Relaxed surfaces of Lu2MgNi9 (R3m)

Miller indices refer to the conventional cell with roughly a = 4.8 Å, c = 23.6 Å. A slab's termination, or an adsorbate's site, needn't be the most stable one. Unless it was free, the lattice is the bulk crystal's, which may come from another functional.

A (0001) slab (4 Lu, 2 Mg and 18 Ni atoms, net moment 6.3 μB), relaxed in r2SCAN with the first 9 atoms held:
24
Lattice="4.8219 0 0 -2.411 4.1759 0 0 0 30.3554" pbc="T T F"
Ni 0 1.386 13.525
Ni -1.21 3.483 13.525
Ni 1.21 3.483 13.525
Mg 2.411 1.392 14.866
Ni 0 2.784 15.489
Lu 0 0 16.065
Ni 2.411 0.011 17.481
Ni 1.215 2.083 17.481
Ni 3.607 2.083 17.481
Ni 0 0 7.725
Lu 2.411 1.392 8.126
Ni 0 1.399 9.618
Ni -1.199 3.476 9.618
Ni 1.199 3.476 9.618
Ni 0 0 11.567
Lu 2.411 1.392 11.63
Ni 0 2.784 11.553
Ni 2.411 1.392 19.445
Ni 0 2.784 19.441
Lu 0 0 19.47
Ni 2.411 0 21.381
Ni 1.206 2.088 21.381
Ni 3.616 2.088 21.381
Mg 0 0 22.589

A (0001) slab (8 Lu, 4 Mg and 36 Ni atoms, net moment 12.9 μB), relaxed in r2SCAN with the first 18 atoms held:
48
Lattice="4.8219 0 0 0 8.3518 0 0 0 30.9782" pbc="T T F"
Ni 0 1.386 13.525
Ni 1.21 3.483 13.525
Ni 3.611 3.483 13.525
Ni 2.411 5.562 13.525
Ni 1.201 7.659 13.525
Ni 3.621 7.659 13.525
Mg 2.411 1.392 14.866
Mg 0 5.568 14.866
Ni 0 2.784 15.489
Ni 2.411 6.96 15.489
Lu 0 0 16.065
Lu 2.411 4.176 16.065
Ni 2.411 0.011 17.481
Ni 1.215 2.083 17.481
Ni 3.607 2.083 17.481
Ni 0 4.186 17.481
Ni 1.196 6.259 17.481
Ni 3.626 6.259 17.481
Ni 0 8.327 7.726
Lu 2.411 1.387 8.179
Lu 0 5.57 8.242
Ni 0 1.41 9.597
Ni 1.208 3.491 9.618
Ni 3.614 3.491 9.618
Ni 2.411 5.559 9.64
Ni 1.213 7.643 9.624
Ni 3.609 7.643 9.624
Ni 0 2.787 11.542
Ni 0 0.012 11.56
Lu 2.411 1.389 11.643
Ni 2.411 4.165 11.557
Ni 2.411 6.955 11.554
Lu 0 5.571 11.664
Ni 2.411 1.381 19.445
Ni 0 2.787 19.43
Ni 0 5.579 19.435
Ni 2.411 6.955 19.44
Lu 0 0.008 19.498
Lu 2.411 4.168 19.486
Ni 1.192 2.11 21.401
Ni 3.63 2.11 21.401
Ni 0 4.188 21.36
Ni 1.205 6.252 21.377
Ni 3.617 6.252 21.377
Ni 2.411 8.319 21.424
Mg 2.411 4.164 22.645
Mg 0 0.021 22.696
Ni 2.411 1.397 23.228

A (10-11) slab (6 Lu, 3 Mg and 27 Ni atoms, net moment 9 μB), relaxed in r2SCAN with the first 14 atoms held:
36
Lattice="4.8219 0 0 -2.411 7.9913 0 0 0 27.2571" pbc="T T F"
Ni 0 5.948 11.413
Lu 2.411 4.111 11.732
Ni 0 2.092 12.079
Lu 2.411 0.7 12.336
Ni 0 4.247 13.122
Ni -1.201 6.31 13.461
Ni 1.201 6.31 13.461
Ni 0 0.375 13.807
Ni 1.215 2.458 14.15
Ni 3.607 2.458 14.15
Ni 2.411 4.496 14.491
Mg 2.411 0.004 15.286
Ni 2.411 6.676 15.525
Lu 0 4.839 15.844
Lu 0 3.314 7.911
Ni 2.411 1.429 8.018
Lu 2.411 7.814 8.167
Ni 2.411 3.542 9.06
Ni -1.23 5.566 9.385
Ni 1.23 5.566 9.385
Ni 0 7.623 9.627
Ni 1.177 1.68 10.009
Ni 3.645 1.68 10.009
Ni 0 3.759 10.429
Mg 2.411 7.275 11.151
Ni 2.411 2.883 16.218
Lu 0 1.459 16.434
Ni 2.411 5.032 17.423
Ni -1.21 7.087 17.531
Ni 1.21 7.087 17.531
Ni 2.411 1.129 17.993
Ni 1.173 3.178 18.224
Ni 3.649 3.178 18.224
Ni 0 5.234 18.467
Mg 0 0.777 19.335
Ni 0 7.359 19.517

A (01-12) slab (6 Lu, 3 Mg and 27 Ni atoms, net moment 9.4 μB), relaxed in r2SCAN with the first 12 atoms held:
36
Lattice="4.8219 0 0 0 8.347 0 0 0 25.7529" pbc="T T F"
Ni 2.411 0.823 11.56
Ni 1.201 2.909 11.557
Ni 3.621 2.909 11.557
Lu 0 5.535 11.75
Ni 2.411 6.873 12.213
Lu 0 0.454 12.906
Ni 2.411 4.527 12.871
Ni 2.411 2.21 13.533
Mg 0 3.476 13.975
Ni 1.196 6.171 14.196
Ni 3.626 6.171 14.196
Ni 2.411 8.235 14.182
Ni 0 2.175 7.719
Ni 1.246 4.229 7.727
Ni 3.576 4.229 7.727
Lu 2.411 6.9 7.722
Ni 0 8.308 8.319
Ni 0 5.921 8.863
Lu 2.411 1.869 9.027
Ni 0 3.581 9.613
Mg 2.411 4.897 10.031
Ni 1.236 7.537 10.202
Ni 3.586 7.537 10.202
Ni 0 1.257 10.282
Ni 1.222 1.526 15.528
Ni 3.6 1.526 15.528
Ni 0 7.793 15.49
Lu 2.411 4.124 15.682
Ni 0 5.49 16.132
Lu 2.411 7.349 16.787
Ni 0 3.125 16.886
Ni 0 0.785 17.434
Mg 2.411 2.179 17.991
Ni 1.241 4.84 18.036
Ni 3.581 4.84 18.036
Ni 0 6.886 17.984

A (10-14) slab (8 Lu, 4 Mg and 36 Ni atoms, net moment 12.1 μB), relaxed in r2SCAN with the first 18 atoms held:
48
Lattice="4.8219 0 0 0 9.6397 0 0 0 28.4317" pbc="T T F"
Ni 1.215 4.754 11.92
Ni 3.607 4.754 11.92
Lu 0 7.629 12.436
Ni 0 2.723 12.498
Ni 1.21 0.716 13.062
Ni 3.611 0.716 13.062
Ni 2.411 5.951 13.611
Ni 2.411 8.345 13.635
Mg 2.411 3.018 13.994
Lu 0 4.801 14.438
Ni 0 1.927 14.773
Ni 0 9.154 14.768
Ni 1.196 7.166 15.329
Ni 3.626 7.166 15.329
Lu 2.411 0.402 15.845
Ni 2.411 5.135 15.907
Ni 1.201 3.128 16.471
Ni 3.621 3.128 16.471
Lu 0 9.545 7.706
Ni 0 4.308 8.029
Ni 0 6.629 8.058
Ni 1.212 2.308 8.567
Ni 3.61 2.308 8.567
Lu 2.411 5.208 9.043
Ni 2.411 0.334 9.08
Ni 1.196 7.966 9.622
Ni 3.626 7.966 9.622
Ni 0 3.534 10.203
Ni 0 5.95 10.256
Mg 0 0.617 10.599
Lu 2.411 2.394 11.05
Ni 2.411 6.738 11.33
Ni 2.411 9.154 11.35
Ni 0 8.375 17.034
Ni 0 1.124 17.071
Mg 0 5.421 17.398
Lu 2.411 7.204 17.837
Ni 2.411 1.908 18.152
Ni 2.411 4.34 18.168
Ni 1.203 9.567 18.797
Ni 3.619 9.567 18.797
Lu 0 2.773 19.255
Ni 0 7.533 19.298
Ni 1.202 5.566 19.806
Ni 3.62 5.566 19.806
Ni 2.411 1.235 20.347
Ni 2.411 3.557 20.334
Mg 2.411 7.991 20.671

A (02-21) slab (10 Lu, 5 Mg and 45 Ni atoms, net moment 15.1 μB), relaxed in r2SCAN with the first 19 atoms held:
60
Lattice="4.8219 0 0 -2.411 15.7996 0 0 0 25.2927" pbc="T T F"
Ni 2.411 10.792 11.087
Ni 2.411 14.707 11.433
Ni 0 2.825 11.78
Lu 0 7.32 12.177
Ni 1.215 0.83 12.307
Ni 3.607 0.83 12.307
Ni 2.411 8.731 12.291
Lu 0 10.771 12.482
Ni 1.201 4.729 12.644
Ni 3.621 4.729 12.644
Ni 2.411 12.628 12.652
Mg 0 13.964 12.765
Ni 2.411 2.709 13.167
Ni 2.411 6.623 13.513
Ni 2.411 10.541 13.859
Lu 2.411 15.036 14.257
Ni 2.411 0.647 14.371
Ni -1.196 8.546 14.387
Ni 1.196 8.546 14.387
Ni 2.411 3.158 7.848
Lu 2.411 7.574 7.943
Ni 1.22 1.109 8.204
Ni 3.602 1.109 8.204
Ni 0 9.14 8.19
Mg 2.411 14.399 8.406
Lu 2.411 11.073 8.483
Ni 0 13.008 8.539
Ni 1.236 5.082 8.586
Ni 3.586 5.082 8.586
Ni 0 3.043 8.745
Ni 0 7.004 9.287
Ni 0 10.924 9.715
Lu 0 15.371 10.092
Ni 0 1.031 10.207
Ni -1.233 8.889 10.188
Ni 1.233 8.889 10.188
Lu 2.411 3.016 10.419
Ni -1.213 12.823 10.547
Ni 1.213 12.823 10.547
Ni 0 4.889 10.568
Mg 2.411 6.251 10.679
Lu 0 2.664 14.525
Ni 2.411 4.527 14.726
Ni -1.219 12.453 14.725
Ni 1.219 12.453 14.725
Mg 0 5.891 14.83
Ni 0 10.425 15.253
Ni 0 14.303 15.653
Ni 2.411 2.454 16.136
Ni 1.184 0.428 16.393
Ni 3.638 0.428 16.393
Lu 2.411 6.928 16.398
Ni 0 8.355 16.421
Lu 2.411 10.445 16.483
Ni 1.191 4.401 16.727
Ni 3.631 4.401 16.727
Ni 0 12.239 16.747
Mg 2.411 13.733 16.977
Ni 0 2.354 17.07
Ni 0 6.303 17.478

A (01-15) slab (8 Lu, 4 Mg and 36 Ni atoms, net moment 12.3 μB), relaxed in r2SCAN with the first 19 atoms held:
48
Lattice="4.8219 0 0 2.411 10.5053 0 0 0 27.4209" pbc="T T F"
Lu 2.411 4.951 11.58
Ni 2.411 9.31 11.719
Ni 4.822 1.2 11.987
Ni 4.822 3.597 12.241
Ni 4.822 6.019 12.511
Ni 4.822 8.392 12.766
Mg 2.411 2.209 12.871
Ni 3.611 10.328 13.545
Ni 6.032 10.328 13.545
Lu 2.411 7.546 13.876
Ni 1.215 4.625 14.086
Ni 3.607 4.625 14.086
Lu 4.822 2.184 14.708
Ni 4.822 6.543 14.847
Ni 4.822 8.939 15.115
Ni 2.411 0.831 15.369
Ni 2.411 3.252 15.639
Ni 2.411 5.626 15.894
Mg 2.411 9.947 15.999
Lu 4.822 2.476 7.869
Ni 3.636 10.189 7.94
Ni 6.008 10.189 7.94
Lu 4.822 7.736 8.336
Ni 2.411 1.572 8.62
Ni 2.411 4.008 8.901
Ni 2.411 6.297 9.161
Ni 2.411 8.75 9.344
Ni 4.822 0.631 9.697
Mg 4.822 5.016 9.767
Ni 1.205 2.61 10.419
Ni 3.617 2.61 10.419
Lu 4.822 10.271 10.725
Ni 3.642 7.398 10.904
Ni 6.002 7.398 10.904
Ni 3.633 7.569 16.694
Ni 6.011 7.569 16.694
Lu 4.822 4.77 17.011
Ni 1.187 1.847 17.162
Ni 3.635 1.847 17.162
Lu 4.822 9.975 17.877
Ni 2.411 3.637 18.063
Ni 2.411 6.175 18.232
Ni 2.411 8.597 18.448
Ni 4.822 0.432 18.61
Ni 4.822 2.86 18.935
Mg 4.822 7.11 19.192
Ni 1.186 4.783 19.667
Ni 3.636 4.783 19.667

A (11-26) slab (10 Lu, 5 Mg and 45 Ni atoms, net moment 14.9 μB), relaxed in r2SCAN with the first 16 atoms held:
60
Lattice="8.3518 0 0 2.7839 9.2289 0 0 0 25.5075" pbc="T T F"
Lu 2.784 4.166 10.992
Ni 8.346 0.741 11.72
Ni 6.97 5.373 11.731
Mg 4.176 1.884 12.421
Ni 6.267 0.114 12.744
Ni 1.392 2.415 12.746
Ni 5.568 7.028 12.746
Ni 8.352 7.034 12.749
Ni 2.091 0.108 12.752
Ni 4.867 4.739 12.767
Ni 9.043 4.748 12.752
Lu 2.784 7.12 12.802
Lu 6.96 2.906 13.047
Ni 2.794 4.114 13.787
Ni 6.954 8.71 13.776
Mg 8.352 0.625 14.477
Ni 6.96 7.897 7.836
Mg 4.06 4.493 8.28
Ni 2.778 0.341 8.71
Ni 5.534 0.344 8.66
Ni 6.278 2.63 8.692
Ni 9.755 4.907 8.744
Ni 4.928 7.247 8.7
Ni 9.019 7.278 8.718
Lu 8.334 0.347 8.787
Ni 2.031 2.661 8.754
Lu 7.006 5.405 8.855
Ni 4.159 2.065 9.622
Ni 2.803 6.63 9.586
Mg 8.344 3.142 10.372
Ni 2.087 1.373 10.706
Ni 6.264 1.36 10.691
Ni 5.588 3.696 10.665
Ni 4.882 6 10.676
Ni 9.029 5.993 10.715
Ni 4.16 8.288 10.684
Lu 6.967 8.347 10.717
Ni 9.781 8.28 10.716
Ni 5.576 1.111 14.844
Ni 4.879 3.481 14.812
Ni 9.038 3.487 14.817
Ni 4.169 5.769 14.81
Ni 9.761 5.775 14.796
Ni 4.873 8.084 14.783
Ni 9.053 8.091 14.819
Lu 6.959 5.874 14.854
Lu 2.792 1.646 15.082
Ni 6.976 2.758 15.882
Ni 2.765 7.454 15.872
Mg 6.882 8.61 16.654
Ni 0.751 2.198 16.765
Ni 4.813 2.209 16.813
Ni 5.612 4.489 16.816
Ni 8.299 4.486 16.825
Lu 2.777 4.636 16.797
Ni 4.899 6.821 16.795
Ni 8.959 6.815 16.776
Ni 4.17 9.166 16.751
Lu 7.018 0.308 17.187
Ni 6.942 6.2 17.676

A (01-18) slab (10 Lu, 5 Mg and 45 Ni atoms, net moment 15.8 μB), relaxed in r2SCAN with the first 21 atoms held:
60
Lattice="4.8219 0 0 0 13.6355 0 0 0 27.2874" pbc="T T F"
Ni 2.411 0.778 11.629
Ni 0 11.029 11.644
Ni 2.411 3.049 12.44
Ni 0 13.281 12.438
Lu 0 6.793 12.904
Ni 1.215 9.311 12.859
Ni 3.607 9.311 12.859
Ni 2.411 5.323 13.237
Lu 2.411 12.203 13.324
Mg 0 3.827 13.532
Ni 1.21 1.35 13.64
Ni 3.611 1.35 13.64
Ni 0 11.003 14.039
Ni 2.411 7.618 14.054
Ni 2.411 9.87 14.848
Ni 0 13.274 14.85
Lu 2.411 3.382 15.314
Ni 1.196 5.9 15.268
Ni 3.626 5.9 15.268
Ni 0 1.913 15.647
Lu 0 8.792 15.734
Ni 2.411 9.876 7.838
Lu 0 0.019 7.993
Ni 1.187 2.501 8.142
Ni 3.635 2.501 8.142
Ni 2.411 12.084 8.472
Mg 0 10.586 8.604
Lu 2.411 5.426 8.683
Ni 1.226 8.153 8.902
Ni 3.596 8.153 8.902
Ni 2.411 0.791 9.2
Ni 0 4.158 9.264
Ni 2.411 3.081 10.041
Ni 0 6.442 9.983
Ni 1.176 12.745 10.407
Ni 3.645 12.745 10.407
Lu 2.411 10.204 10.485
Ni 0 8.719 10.84
Lu 0 1.947 10.881
Ni 1.202 4.779 11.246
Ni 3.62 4.779 11.246
Mg 2.411 7.264 11.168
Mg 2.411 0.413 15.956
Ni 1.187 11.577 16.074
Ni 3.635 11.577 16.074
Ni 2.411 7.593 16.429
Ni 0 4.229 16.539
Ni 0 6.453 17.307
Ni 2.411 9.888 17.289
Ni 1.227 2.489 17.633
Ni 3.594 2.489 17.633
Lu 0 0.008 17.777
Lu 2.411 5.393 18.032
Ni 2.411 12.194 18.015
Ni 1.196 8.171 18.35
Ni 3.626 8.171 18.35
Mg 0 10.561 18.418
Ni 2.411 0.782 18.729
Ni 0 4.036 18.933
Ni 2.411 3.165 19.507

A (11-20) slab (10 Lu, 5 Mg and 45 Ni atoms, net moment 14.6 μB), relaxed in r2SCAN:
60
Lattice="8.347 0 0 -2.7855 7.8736 0 0 0 27.313" pbc="T T F"
Ni -0.748 6.421 7.784
Ni 2.86 7.759 7.815
Mg 6.242 2.374 8.688
Lu 5.482 7.859 8.742
Ni 1.355 6.212 8.831
Ni -0.119 4.356 8.919
Ni 5.938 5.107 8.928
Ni 3.643 5.72 8.934
Lu 3.252 1.037 8.972
Ni 2.183 3.819 9.004
Ni 0.595 2.379 9.965
Ni 4.33 3.733 10.008
Ni -0.757 6.372 10.061
Ni 2.899 7.662 10.063
Ni 1.293 0.432 11.202
Ni 7.313 1.093 11.215
Ni 4.999 1.775 11.233
Ni 2.664 2.425 11.185
Lu 6.931 3.895 11.247
Mg 4.895 6.165 11.247
Lu 1.846 5.09 11.295
Ni 0.825 7.669 11.309
Ni 0.616 2.418 12.447
Ni 4.294 3.721 12.438
Ni -0.799 6.36 12.45
Ni 2.924 7.678 12.472
Lu 3.228 1.173 13.657
Mg 6.259 2.203 13.657
Ni 2.214 3.724 13.657
Ni -0.08 4.38 13.657
Ni 5.91 5.029 13.657
Ni 3.602 5.706 13.657
Ni 1.266 6.39 13.657
Lu 5.542 7.87 13.657
Ni 2.924 7.678 14.841
Ni 0.616 2.418 14.866
Ni 4.294 3.721 14.875
Ni -0.799 6.36 14.863
Lu 1.846 5.09 16.018
Ni 0.825 7.669 16.004
Ni 1.293 0.432 16.111
Ni 7.313 1.093 16.098
Ni 4.999 1.775 16.08
Ni 2.664 2.425 16.128
Lu 6.931 3.895 16.066
Mg 4.895 6.165 16.066
Ni 2.899 7.662 17.25
Ni 0.595 2.379 17.348
Ni 4.33 3.733 17.305
Ni -0.757 6.372 17.252
Lu 3.252 1.037 18.341
Ni 2.183 3.819 18.309
Ni -0.119 4.356 18.394
Ni 5.938 5.107 18.385
Ni 3.643 5.72 18.379
Ni 1.355 6.212 18.482
Mg 6.242 2.374 18.625
Lu 5.482 7.859 18.571
Ni -0.748 6.421 19.529
Ni 2.86 7.759 19.498

A (1 0 -1 10) slab (10 Lu, 5 Mg and 45 Ni atoms, net moment 15.5 μB), relaxed in r2SCAN with the first 26 atoms held:
60
Lattice="4.8219 0 0 0 15.99 0 0 0 26.8589" pbc="T T F"
Lu 2.411 6.776 11.295
Ni 0 14.718 11.388
Ni 2.411 11.333 11.73
Ni 1.196 3.954 12.054
Ni 3.626 3.954 12.054
Ni 0 7.934 12.074
Lu 0 1.435 12.256
Mg 2.411 15.623 12.615
Ni 2.411 9.149 12.754
Ni 1.21 13.143 12.753
Ni 3.611 13.143 12.753
Ni 0 5.758 13.074
Ni 2.411 2.363 13.443
Lu 0 10.411 13.35
Ni 0 14.968 13.785
Ni 1.215 7.589 14.109
Ni 3.607 7.589 14.109
Ni 2.411 11.569 14.129
Lu 2.411 5.07 14.311
Mg 0 3.269 14.67
Ni 1.201 0.789 14.809
Ni 3.621 0.789 14.809
Ni 0 12.784 14.809
Ni 2.411 9.393 15.129
Lu 2.411 14.046 15.405
Ni 0 5.999 15.498
Ni 2.411 4.056 7.761
Mg 2.411 8.337 8.575
Ni 1.215 5.886 8.715
Ni 3.607 5.886 8.715
Ni 2.411 1.956 8.752
Lu 0 3.143 9.296
Ni 2.411 11.126 9.457
Ni 0 7.668 9.696
Ni 2.411 4.301 10.028
Ni 1.191 0.356 10.058
Ni 3.631 0.356 10.058
Lu 2.411 13.84 10.177
Mg 0 11.832 10.46
Ni 0 5.51 10.715
Ni 1.207 9.475 10.68
Ni 3.615 9.475 10.68
Ni 2.411 2.119 11.051
Ni 2.411 2.611 15.803
Ni 1.211 11.251 16.178
Ni 3.611 11.251 16.178
Ni 0 15.208 16.152
Lu 0 8.765 16.44
Ni 1.192 4.376 16.788
Ni 3.63 4.376 16.788
Mg 2.411 6.801 16.84
Ni 2.411 0.418 16.852
Ni 0 13.044 17.172
Ni 2.411 9.526 17.423
Lu 0 1.632 17.454
Ni 2.411 2.764 18.102
Ni 1.218 14.822 18.141
Ni 3.604 14.822 18.141
Lu 2.411 12.314 18.357
Ni 2.411 0.658 19.103

A (11-23) slab (10 Lu, 5 Mg and 45 Ni atoms, net moment 14.8 μB), relaxed in r2SCAN with the first 23 atoms held:
60
Lattice="8.347 0 0 1.3928 8.2349 0 0 0 26.1974" pbc="T T F"
Ni 5.92 6.057 11.078
Lu 5.535 0.476 11.247
Ni 2.909 1.623 11.651
Ni 7.564 4.357 11.662
Ni 3.603 5.741 11.66
Ni 0.823 2.684 12.232
Ni 1.281 5.43 12.23
Lu 1.847 8.158 12.262
Ni 6.873 2.372 12.806
Ni 2.909 3.749 12.808
Ni 7.564 6.491 12.823
Mg 4.869 7.647 13.201
Ni 4.527 2.058 13.383
Lu 5.535 4.711 13.552
Ni 6.171 0.357 13.967
Ni 2.21 1.741 13.965
Ni 2.909 5.858 13.956
Ni 8.235 1.431 14.536
Ni 9.17 6.92 14.537
Lu 8.801 4.158 14.567
Ni 6.171 2.491 15.128
Ni 6.873 6.607 15.111
Ni 2.909 7.984 15.113
Ni 2.088 2.674 7.759
Ni 2.573 5.136 7.823
Lu 3.105 7.985 7.879
Ni 8.282 2.127 8.297
Ni 8.95 6.211 8.28
Ni 4.237 3.524 8.354
Mg 6.406 7.545 8.525
Lu 6.905 4.458 8.823
Ni 5.894 1.882 8.855
Ni 7.519 0.118 9.293
Ni 3.554 1.506 9.279
Ni 4.343 5.667 9.284
Ni 1.249 1.18 10
Lu 1.819 3.922 10.042
Ni 2.207 6.684 9.951
Ni 7.534 2.282 10.523
Ni 8.234 6.354 10.486
Ni 4.331 7.752 10.46
Mg 4.883 3.432 10.894
Mg 3.474 3.65 15.505
Ni 4.505 6.281 15.725
Lu 4.12 0.7 15.814
Ni 1.483 1.868 16.241
Ni 6.123 4.602 16.321
Ni 2.209 5.989 16.269
Lu 7.357 0.182 16.884
Ni 7.758 3.014 16.865
Ni 8.206 5.607 16.863
Ni 5.44 2.555 17.353
Ni 1.555 4.003 17.406
Ni 6.152 6.768 17.395
Ni 3.141 2.27 17.883
Mg 3.502 7.957 17.924
Lu 4.117 4.879 18.191
Ni 4.731 0.593 18.382
Ni 0.824 1.979 18.44
Ni 1.598 6.184 18.429
